Relaxed crystal structures

RhGeP (Pmn21), relaxed in r2SCAN:
{"group": "Pmn2_1", "cell": {"a": 2.865, "b": 5.432, "c": 6.075}, "sites": [["Rh", "2a", 0, 0.772, 0], ["P", "2a", 0, 0.9196, 0.3692], ["Ge", "2a", 0, 0.5893, 0.6261]]}

RhSiP (Pmn21), relaxed in r2SCAN:
{"group": "Pmn2_1", "cell": {"a": 2.812, "b": 5.34, "c": 5.983}, "sites": [["Rh", "2a", 0, 0.7573, 0], ["P", "2a", 0, 0.9129, 0.3785], ["Si", "2a", 0, 0.5879, 0.6297]]}

Rh4GeSb2P (Pm), relaxed in r2SCAN:
{"group": "Pm", "cell": {"a": 5.59, "b": 3.776, "c": 6.348, "beta": 89.85}, "sites": [["Rh", "1a", 0.005, 0, 0.232], ["Rh", "1a", 0.4998, 0, 0.3212], ["Rh", "1b", 0.016, 0.5, 0.7538], ["Rh", "1b", 0.4972, 0.5, 0.6849], ["P", "1a", 0.2029, 0, 0.5756], ["Sb", "1a", 0.7172, 0, 0.9044], ["Ge", "1b", 0.7982, 0.5, 0.4065], ["Sb", "1b", 0.3029, 0.5, 0.0846]]}

Rh4Ge2SbP (Pm), relaxed in r2SCAN:
{"group": "Pm", "cell": {"a": 5.595, "b": 3.602, "c": 6.242, "beta": 89.93}, "sites": [["Rh", "1a", 0.01, 0, 0.226], ["Rh", "1a", 0.4952, 0, 0.3131], ["Rh", "1b", 0.0164, 0.5, 0.7857], ["Rh", "1b", 0.4904, 0.5, 0.687], ["P", "1a", 0.1963, 0, 0.5792], ["Sb", "1a", 0.6927, 0, 0.9232], ["Ge", "1b", 0.8034, 0.5, 0.419], ["Ge", "1b", 0.3028, 0.5, 0.0904]]}
